Relaxed surfaces of CuRh7Ge8 (Pm)

Miller indices refer to the conventional cell with roughly a = 5.7 Å, b = 6.5 Å, c = 6.5 Å, beta = 90.0°. A slab's termination, or an adsorbate's site, needn't be the most stable one. Unless it was free, the lattice is the bulk crystal's, which may come from another functional.

A (021) slab with H added as an adsorbate (Cu3Ge24HRh21), relaxed in RPBE with the first 28 atoms held:
49
Lattice="5.6839 0 0 -0.0194 14.6103 0 0 0 22.4647" pbc="T T F"
Ge 1.04 2.244 6.155
Ge 1.8 5.952 6.154
Ge 1.024 9.583 6.229
Ge 1.743 13.238 6.221
Rh 2.879 0.765 6.796
Cu 5.58 4.462 6.817
Rh 2.843 8.061 6.845
Rh 5.616 11.719 6.857
Rh 0.043 7.432 7.015
Rh 0.066 0.208 7.141
Rh 2.691 3.833 7.068
Rh 2.751 11.146 7.06
Ge 3.921 13.259 7.846
Ge 4.509 2.315 7.881
Ge 3.922 5.961 7.872
Ge 4.552 9.575 7.855
Ge 1.819 0.446 8.972
Ge 1.097 4.059 9.017
Ge 1.721 7.683 9.009
Ge 1.087 11.345 8.98
Rh 5.656 6.158 9.831
Rh 2.851 9.79 9.761
Cu 5.647 13.541 9.789
Rh 2.861 2.553 9.887
Rh 0.022 1.939 10.095
Rh 2.826 5.619 10.122
Rh 2.81 12.904 10.133
Rh 0.013 9.279 10.16
Ge 4.62 4.078 10.944
Ge 3.905 7.732 10.876
Ge 3.92 0.43 10.956
Ge 4.485 11.303 10.979
Ge 1.705 2.106 12.075
Ge 1.15 5.847 12.073
Ge 1.801 9.455 12.057
Ge 1.142 13.085 12.126
Rh 5.649 0.566 12.868
Rh 2.872 4.224 12.917
Cu 0.002 7.952 12.854
Rh 2.903 11.565 12.942
Rh 2.846 0.026 13.122
Rh 2.917 7.344 13.108
Rh 0.033 10.911 13.051
Rh 0.057 3.713 13.212
Ge 3.941 2.134 13.727
Ge 4.668 13.082 13.74
Ge 4.608 5.775 13.795
Ge 3.871 9.487 13.82
H 1.611 3.951 14.094

A (021) slab with H added as an adsorbate (Cu3Ge24HRh21), relaxed in RPBE with the first 28 atoms held:
49
Lattice="5.6839 0 0 -0.0194 14.6103 0 0 0 22.4647" pbc="T T F"
Ge 1.04 2.244 6.155
Ge 1.8 5.952 6.154
Ge 1.024 9.583 6.229
Ge 1.743 13.238 6.221
Rh 2.879 0.765 6.796
Cu 5.58 4.462 6.817
Rh 2.843 8.061 6.845
Rh 5.616 11.719 6.857
Rh 0.043 7.432 7.015
Rh 0.066 0.208 7.141
Rh 2.691 3.833 7.068
Rh 2.751 11.146 7.06
Ge 3.921 13.259 7.846
Ge 4.509 2.315 7.881
Ge 3.922 5.961 7.872
Ge 4.552 9.575 7.855
Ge 1.819 0.446 8.972
Ge 1.097 4.059 9.017
Ge 1.721 7.683 9.009
Ge 1.087 11.345 8.98
Rh 5.656 6.158 9.831
Rh 2.851 9.79 9.761
Cu 5.647 13.541 9.789
Rh 2.861 2.553 9.887
Rh 0.022 1.939 10.095
Rh 2.826 5.619 10.122
Rh 2.81 12.904 10.133
Rh 0.013 9.279 10.16
Ge 4.604 4.086 10.942
Ge 3.916 7.724 10.868
Ge 3.912 0.442 10.972
Ge 4.476 11.3 10.977
Ge 1.739 2.166 12.119
Ge 1.124 5.818 12.134
Ge 1.803 9.448 12.08
Ge 1.162 13.125 12.154
Cu 0.001 7.94 12.821
Rh 5.648 0.614 12.877
Rh 2.951 4.284 12.869
Rh 2.905 11.571 12.95
Rh 0.033 10.946 13.035
Rh 0.055 3.724 13.058
Rh 2.937 7.323 13.071
Rh 2.849 0.079 13.15
Ge 4.66 13.115 13.719
Ge 3.942 2.203 13.752
Ge 3.891 9.465 13.797
Ge 4.634 5.781 13.991
H 5.118 5.905 15.483
